Relaxed structures: RuO2 on Ga2AsSb(001)

The contact is strained to fit the semiconductor's face, in one or more orientations, and the learned potential PET-MAD chose the terminations. DFT then relaxed each cell, with the semiconductor's middle held.

A periodic cell with two interfaces (As20Ga46O75Ru30Sb20), relaxed in r2SCAN:
191
Lattice="4.1757 8.3514 0 -8.3514 4.1757 0 -0.1745 1.1526 38.1605" pbc="T T T"
Ga -2.088 2.088 0
Ga -6.264 6.264 0
Ga -2.088 6.264 0
Ga 2.088 6.264 0
Ga -2.088 10.439 0
Sb 0 2.088 1.579
Sb -4.176 6.264 1.579
Sb 0 6.264 1.579
Sb -4.176 10.439 1.579
Sb 0 10.439 1.579
Ga -4.176 4.176 3.158
Ga 0 4.176 3.158
Ga -4.176 8.351 3.158
Ga 0 8.351 3.158
Ga -4.176 12.527 3.158
As -6.264 4.176 4.531
As -2.088 4.176 4.531
As -6.264 8.351 4.531
As -2.088 8.351 4.531
As 2.088 8.351 4.531
Ga -2.155 6.271 5.895
Ga 2.018 6.263 5.878
Ga -1.964 10.436 5.9
Ga -2.034 2.094 5.974
Ga -6.279 6.257 5.98
Sb -4.151 10.414 7.258
Sb -0.086 6.194 7.433
Sb -4.179 6.307 7.572
Sb 0.075 10.373 7.596
Sb 0.019 2.053 7.671
Ga -4.328 12.285 9.032
Ga -3.985 4.19 9.139
Ga -4.164 8.515 9.064
Ga -0.027 4.224 9.227
Ga 0.033 8.17 9.176
As -6.281 4.168 10.283
As 2.126 5.021 10.311
As -2.067 9.007 10.255
As 2.096 7.466 10.48
As -2.035 4.488 10.614
O -6.832 5.736 10.997
Ga -5.513 3.103 12.343
Ga -2.636 8.5 12.529
Ga -2.071 3 12.562
Ga -7.52 5.673 12.706
O -0.992 1.533 13.074
O -3.848 2.732 13.081
O -4.365 8.334 13.141
O 1.02 5.556 13.17
O -1.806 7.016 13.208
O -6.615 4.217 13.377
O -1.987 10.009 13.544
O -4.193 5.505 13.595
Ga -5.538 9.659 13.577
Ga -0.063 6.937 13.699
O -6.823 7.028 13.748
O -1.465 4.26 13.839
O 0.778 8.522 13.774
O -4.787 11.291 13.799
Ru 0.39 4.255 14.634
Ru -2.603 5.726 14.62
Ru -4.968 6.943 14.595
Ru 2.566 8.626 14.7
Ru -0.224 9.994 14.726
Ru -3.032 11.365 14.804
O -0.558 5.967 15.34
O -6.007 8.725 15.281
O -2.615 1.744 15.529
O -3.308 7.29 15.599
O -1.223 11.462 15.58
O -4.016 12.867 15.579
O -0.182 3.109 15.988
O -3.026 4.486 16.011
O -5.721 5.859 15.995
O 1.912 7.306 15.956
O -0.874 8.697 15.985
O -3.665 10.055 16.012
Ru -1.967 3.028 16.866
Ru -4.757 4.413 16.9
Ru -7.522 5.821 16.868
Ru 0.121 7.209 16.867
Ru -2.672 8.561 16.874
Ru -5.448 9.972 16.861
O -0.963 1.554 17.742
O -3.751 2.925 17.747
O -6.545 4.322 17.746
O 1.096 5.687 17.701
O -1.647 7.082 17.748
O -4.478 8.485 17.746
O 0.786 8.493 18.139
O -2.021 9.873 18.122
O -4.818 11.281 18.138
O -1.321 4.314 18.166
O -4.107 5.703 18.185
O -6.887 7.105 18.167
Ru 0.456 4.396 19.042
Ru 2.561 8.596 19.012
Ru -0.229 9.965 19.01
Ru -3.027 11.358 19.005
Ru -2.322 5.784 19.05
Ru -5.11 7.182 19.053
O -0.537 5.88 19.909
O -3.318 7.268 19.907
O -6.111 8.669 19.907
O 1.553 10.054 19.924
O -1.251 11.423 19.882
O -4.019 12.839 19.916
O -0.205 3.094 20.342
O -2.989 4.474 20.339
O -5.752 5.86 20.342
O 1.905 7.295 20.301
O -0.88 8.665 20.299
O -3.667 10.063 20.296
Ru -1.984 3.003 21.244
Ru -4.791 4.331 21.168
Ru -7.549 5.785 21.228
Ru 0.126 7.2 21.173
Ru -2.663 8.583 21.17
Ru -5.446 9.991 21.172
O 1.134 5.736 22.036
O -1.655 7.117 22.038
O -4.441 8.518 22.03
O -0.98 1.515 22.111
O -3.791 2.857 22.099
O -6.568 4.272 22.086
O -1.319 4.346 22.518
O -6.89 7.14 22.481
O 0.768 8.462 22.528
O -2.033 9.847 22.511
O -4.819 11.261 22.525
O -4.138 5.571 22.653
Ru 0.538 4.488 23.315
Ru -2.223 5.894 23.341
Ru -5.104 7.339 23.319
Ru 2.536 8.587 23.348
Ru -3.026 11.315 23.334
Ru -0.26 9.914 23.366
O -3.312 7.338 24.222
O -6.16 8.604 24.239
Ga -4.608 4.623 24.306
O -0.408 6.005 24.294
O 1.493 10.013 24.333
O -1.257 11.384 24.303
O -4.04 12.776 24.573
O -0.197 3.208 24.748
O -5.696 5.99 24.78
O -2.881 4.637 24.881
O -3.623 10.133 24.921
O 1.994 7.407 25.031
O -0.932 8.682 25.03
Ga -1.971 3.088 25.237
Ga -7.444 6.016 25.237
Ga -2.82 8.561 25.516
Sb 0.156 7.177 25.749
Ga -4.643 11.397 25.799
O -1.949 2.841 27.07
O -7.457 6.143 27.051
Sb -4.46 7.622 27.556
Sb -0.822 11.555 27.723
Sb -0.304 3.097 28.065
Sb -3.715 11.608 28.224
Ga -4.365 5.436 29.191
Ga -0.107 5.573 29.367
Ga -4.216 9.344 29.475
Ga -0.288 9.942 29.707
Ga -0.18 1.117 29.775
As -2.291 5.3 30.713
As 1.988 5.338 30.802
As -6.342 5.422 30.897
As 1.824 9.471 30.934
As -2.278 9.437 31.013
Ga -2.263 3.282 32.235
Ga -2.256 7.296 32.26
Ga 1.896 7.344 32.267
Ga -6.437 7.466 32.263
Ga -2.248 11.636 32.263
Sb -4.35 3.241 33.834
Sb -0.174 3.241 33.834
Sb -4.35 7.416 33.834
Sb -0.174 7.416 33.834
Sb -4.35 11.592 33.834
Ga -0.174 1.153 35.413
Ga -4.35 5.328 35.413
Ga -0.174 5.328 35.413
Ga -4.35 9.504 35.413
Ga -0.174 9.504 35.413
As -6.438 5.328 36.787
As -2.262 5.328 36.787
As 1.913 5.328 36.787
As -2.262 9.504 36.787
As 1.913 9.504 36.787

A periodic cell with two interfaces (As12Ga28O58Ru24Sb12), relaxed in r2SCAN:
134
Lattice="4.1757 4.1757 0 -8.3514 4.1757 0 1.6611 0.2566 41.2818" pbc="T T T"
Ga -2.088 2.088 0
Ga 2.088 2.088 0
Ga -2.088 6.264 0
Sb 0 2.088 1.579
Sb -4.176 6.264 1.579
Sb 0 6.264 1.579
Ga -4.176 4.176 3.158
Ga 0 4.176 3.158
Ga 4.176 4.176 3.158
As -6.264 4.176 4.531
As -2.088 4.176 4.531
As 2.088 4.176 4.531
Ga -2.04 2.081 5.943
Ga 2.1 2.099 5.93
Ga -2.179 6.279 5.897
Sb 0.066 1.714 7.436
Sb -0.089 6.126 7.41
Sb -4.171 6.169 7.616
Ga -0.061 3.911 8.855
Ga -4.329 3.933 9.131
Ga -4.184 7.764 9.771
As 1.979 4.88 10.032
As -6.331 4.799 10.292
As -2.005 3.192 10.359
O -4.645 7.027 11.515
Ga 2.281 3.978 12.258
Ga -6.041 3.994 12.501
Ga -0.98 2.979 12.656
Ga -3.937 6.087 12.95
O 0.816 3.195 13.079
O -4.353 4.342 13.146
O -2.179 6.463 13.112
O -1.163 1.229 13.198
O 0.387 5.904 13.895
O 3.279 2.952 14.026
O -1.806 3.914 14.023
O -6.95 4.833 13.961
Ru -3.585 3.387 14.821
Ru -1.274 5.689 14.819
Ru 1.548 2.394 14.875
Ru 3.841 4.686 14.896
O -3.124 5.221 15.571
O -5.316 3.227 15.735
O 2.035 4.202 15.666
O -0.155 2.221 15.796
O -5.813 5.77 16.331
O -3.697 7.879 16.34
O -2.707 2.645 16.355
O -0.564 4.787 16.354
Ru -4.051 6.126 17.126
Ru -6.167 4.064 17.208
Ru 1.142 5.11 17.208
Ru -1.006 3.087 17.251
O -1.323 1.325 18.079
O 0.759 3.398 18.085
O -4.429 4.442 18.057
O -2.369 6.506 18.057
O 3.397 2.855 18.617
O 1.319 0.762 18.662
O -1.861 3.94 18.699
O 0.241 6.011 18.671
Ru 1.694 2.477 19.521
Ru 3.772 4.565 19.511
Ru -3.577 3.561 19.573
Ru -1.487 5.654 19.568
O -0.032 2.104 20.391
O -5.301 3.199 20.435
O 2.059 4.196 20.397
O -3.204 5.281 20.442
O -2.653 2.634 20.998
O -0.559 4.723 20.997
O -5.806 5.797 21.021
O -3.729 7.886 21.015
Ru -0.915 2.992 21.852
Ru -6.196 4.09 21.905
Ru 1.171 5.077 21.854
Ru -4.104 6.188 21.912
O -4.453 4.444 22.746
O -1.317 1.306 22.768
O 0.774 3.386 22.77
O -2.368 6.537 22.766
O -1.816 3.904 23.307
O 0.263 5.972 23.314
O 1.262 0.797 23.397
O 3.365 2.905 23.412
Ru -3.522 3.505 24.166
Ru -1.467 5.627 24.172
Ru 1.613 2.542 24.268
Ru 3.712 4.636 24.266
O -3.181 5.202 25.008
O -1.038 7.344 25.017
O -0.108 2.179 25.17
O 1.986 4.267 25.162
O 2.516 1.643 25.734
O -0.632 4.788 25.673
O -2.701 2.683 25.776
O -3.695 7.872 25.909
Ru -0.983 3.116 26.612
Ru -5.856 4.052 26.563
Ru 1.045 5.136 26.606
Ru -4.06 5.854 26.554
O -2.237 6.408 27.322
O -4.206 4.209 27.485
O 0.77 3.387 27.555
Ga 4.06 4.301 27.589
O 2.773 5.561 27.623
O 3.522 2.687 28.218
O 1.477 0.635 28.29
O -1.758 3.827 28.576
O 0.316 5.914 28.614
Ga 1.784 2.382 28.658
Ga -1.519 5.659 28.81
Sb -2.248 2.232 29.681
Sb -2.987 6.564 30.992
Sb 2.385 2.391 31.195
O -3.147 3.056 31.251
Ga -2.777 4.394 32.444
Ga -6.639 4.405 32.633
Ga 1.716 4.246 32.89
As -0.536 4.426 33.856
As -4.631 4.358 34.074
As 3.825 4.538 34.068
Ga -0.42 2.442 35.404
Ga -0.435 6.444 35.384
Ga -4.601 6.503 35.388
Sb -2.515 2.344 36.956
Sb 1.661 2.344 36.956
Sb -2.515 6.52 36.956
Ga -6.69 4.432 38.534
Ga -2.515 4.432 38.534
Ga 1.661 4.432 38.534
As -4.603 4.432 39.908
As -0.427 4.432 39.908
As 3.749 4.432 39.908

A periodic cell with two interfaces (As24Ga55O97Ru40Sb25), relaxed in r2SCAN:
241
Lattice="8.3514 0 0 0 12.5271 0 -1.1693 -5.853 38.6926" pbc="T T T"
Ga 2.088 2.088 0
Ga 6.264 2.088 0
Ga 2.088 6.264 0
Ga 6.264 6.264 0
Ga 2.088 10.439 0
Ga 6.264 10.439 0
Sb 0 2.088 1.579
Sb 4.176 2.088 1.579
Sb 0 6.264 1.579
Sb 4.176 6.264 1.579
Sb 0 10.439 1.579
Sb 4.176 10.439 1.579
Ga 0 0 3.158
Ga 4.176 0 3.158
Ga 0 4.176 3.158
Ga 4.176 4.176 3.158
Ga 0 8.351 3.158
Ga 4.176 8.351 3.158
As 2.088 0 4.531
As 6.264 0 4.531
As 2.088 4.176 4.531
As 6.264 4.176 4.531
As 2.088 8.351 4.531
As 6.264 8.351 4.531
Ga 2.063 2.088 5.865
Ga 6.243 2.088 5.88
Ga 2.115 6.287 5.943
Ga 2.116 10.416 5.943
Ga 6.253 6.303 5.955
Ga 6.253 10.399 5.955
Sb -0.025 2.086 7.415
Sb 4.138 2.086 7.405
Sb 0.028 6.367 7.518
Sb 0.028 10.333 7.517
Sb 4.189 6.416 7.608
Sb 4.19 10.282 7.608
Ga -0.148 -0.018 9.016
Ga 4.014 -0.014 8.996
Ga -0.149 4.19 9.017
Ga 4.013 4.185 8.997
As 0.564 8.35 9.102
As 4.226 8.348 9.62
As 1.941 0.194 10.304
As 6.105 0.206 10.283
As 1.94 3.97 10.302
As 6.104 3.957 10.282
O 5.786 8.344 10.418
Ga 2.458 2.078 12.117
Ga 6.642 2.079 12.075
Ga 6.625 8.342 12.091
Ga 6.721 -0.997 12.229
Ga 6.721 5.153 12.23
Ga 2.51 -1 12.278
Ga 2.51 5.157 12.278
O 7.521 6.777 12.526
O 7.521 9.907 12.525
O 3.463 6.712 12.587
O 3.462 9.971 12.585
O 7.629 0.568 12.739
O 7.629 3.589 12.739
O 3.435 0.558 12.775
O 3.436 3.597 12.774
Ga 2.811 8.342 13.032
O 1.084 8.341 13.434
O 5.464 2.078 13.541
O 5.403 8.341 13.485
O 1.213 -1.065 13.571
O 5.48 -1.01 13.6
O 1.271 2.078 13.565
O 1.214 5.221 13.572
O 5.48 5.166 13.601
Ru 0.35 0.529 14.399
Ru 4.567 0.54 14.401
Ru 0.35 3.627 14.4
Ru 4.567 3.615 14.401
Ru 4.607 6.719 14.387
Ru 0.269 6.765 14.358
Ru 0.268 9.918 14.357
Ru 4.606 9.963 14.386
O 3.516 8.341 14.998
O 7.732 8.341 15.139
O 3.648 -1.033 15.169
O 7.767 -1.032 15.169
O 3.648 2.078 15.201
O 7.807 2.078 15.201
O 3.649 5.189 15.17
O 7.767 5.188 15.17
O 1.468 6.773 15.84
O 1.467 9.907 15.839
O 1.53 0.514 15.879
O 5.715 0.523 15.906
O 1.53 3.643 15.88
O 5.715 3.634 15.907
O 5.703 6.779 15.899
O 5.702 9.902 15.897
Ru 2.407 -1.061 16.674
Ru 6.593 -1.051 16.723
Ru 2.423 2.079 16.702
Ru 6.601 2.079 16.729
Ru 2.41 5.216 16.677
Ru 6.593 5.206 16.726
Ru 2.357 8.34 16.671
Ru 6.596 8.341 16.715
O 3.295 -2.643 17.493
O 7.495 -2.624 17.538
O 3.31 0.498 17.523
O 7.498 0.507 17.542
O 7.501 3.648 17.544
O 3.312 3.658 17.526
O 3.297 6.797 17.497
O 7.496 6.779 17.54
O 1.228 -1.063 18.209
O 5.387 -1.058 18.226
O 1.236 2.078 18.224
O 5.395 2.08 18.233
O 1.231 5.217 18.212
O 5.39 5.214 18.23
O 1.22 8.339 18.212
O 5.39 8.339 18.228
Ru 4.481 -2.624 19.028
Ru 0.345 0.506 19.046
Ru 4.491 0.512 19.045
Ru 4.483 6.776 19.035
Ru 0.34 -2.624 19.05
Ru 4.494 3.647 19.051
Ru 0.348 3.65 19.05
Ru 0.342 6.777 19.054
O -0.553 -1.058 19.877
O 3.608 -1.058 19.867
O -0.542 2.078 19.864
O 3.599 2.079 19.859
O -0.549 5.213 19.883
O 3.606 5.213 19.876
O -0.561 8.339 19.878
O 3.605 8.338 19.871
O 1.534 -2.637 20.57
O 5.679 -2.622 20.553
O 1.524 0.505 20.572
O 5.697 0.526 20.566
O 5.704 3.642 20.575
O 1.524 3.654 20.58
O 1.532 6.784 20.578
O 5.688 6.769 20.564
Ru 2.429 -1.065 21.388
Ru 6.586 -1.056 21.381
Ru 2.435 2.078 21.38
Ru 6.642 2.082 21.371
Ru 2.432 5.218 21.404
Ru 6.606 5.214 21.4
Ru 2.443 8.338 21.411
Ru 6.582 8.34 21.389
O 3.327 -2.635 22.233
O 7.457 -2.633 22.199
O 3.31 0.514 22.177
O 7.497 0.517 22.203
O 3.317 3.641 22.197
O 7.514 3.641 22.215
O 3.329 6.787 22.247
O 7.484 6.788 22.231
O 1.177 -1.103 22.885
O 5.365 -1.074 22.912
O 1.205 5.241 22.929
O 5.383 5.244 22.927
O 1.215 8.331 22.925
O 5.406 8.35 22.947
O 1.295 2.07 23.023
O 5.509 2.087 23.051
Ru 0.272 -2.645 23.672
Ru 4.487 -2.631 23.728
Ru 0.279 0.424 23.693
Ru 4.423 0.464 23.668
Ru 0.288 3.71 23.72
Ru 4.43 3.72 23.689
Ru 0.296 6.779 23.72
Ru 4.498 6.805 23.739
O 3.465 -1.081 24.492
O -0.631 -1.102 24.567
O 3.63 2.086 24.608
O -0.623 5.244 24.567
O 3.573 5.261 24.562
O -0.601 8.339 24.576
O 3.613 8.342 24.64
O -0.419 2.059 24.732
Ga 6.18 2.096 24.965
Ga 1.917 2.077 25.071
O 1.372 -2.672 25.381
O 5.491 0.486 25.42
O 1.368 0.397 25.534
O 5.522 3.696 25.47
O 1.358 3.707 25.599
O 1.395 6.692 25.608
O 5.595 6.83 25.628
O 5.557 -2.554 25.661
Ga 6.491 -0.969 25.9
Ga 2.399 5.167 25.949
Ga 6.471 5.223 25.871
Ga 2.26 8.278 25.854
Ga 6.513 8.408 25.906
Sb 2.436 -1.146 26.134
Sb -0.622 -3.804 28.429
Sb 6.623 0.225 28.427
Sb 3.758 0.533 28.44
Sb 3.55 4.681 28.426
Sb 2.305 -3.78 28.497
Sb 6.475 4.696 28.469
Ga 7.092 2.481 29.897
Ga 3.027 -1.538 29.967
Ga 3.164 2.517 30.045
Ga 2.954 6.681 30.049
Ga 7.179 -1.736 30.075
Ga 7.144 6.71 30.061
As 0.924 2.508 31.24
As 5.078 -1.776 31.418
As 0.942 -1.624 31.394
As 0.882 6.59 31.435
As 5.055 6.783 31.429
As 5.157 2.539 31.498
Ga 0.922 -3.766 32.764
Ga 5.099 0.365 32.781
Ga 0.913 0.459 32.76
Ga 0.909 4.516 32.78
Ga 5.108 4.665 32.801
Ga 5.087 -3.752 32.852
Sb 3.006 -3.765 34.366
Sb 7.182 -3.765 34.366
Sb 3.006 0.411 34.366
Sb 7.182 0.411 34.366
Sb 3.006 4.586 34.366
Sb 7.182 4.586 34.366
Ga 3.006 -1.677 35.945
Ga 7.182 -1.677 35.945
Ga 3.006 2.498 35.945
Ga 7.182 2.498 35.945
Ga 3.006 6.674 35.945
Ga 7.182 6.674 35.945
As 0.919 -1.677 37.319
As 5.094 -1.677 37.319
As 0.919 2.498 37.319
As 5.094 2.498 37.319
As 0.919 6.674 37.319
As 5.094 6.674 37.319
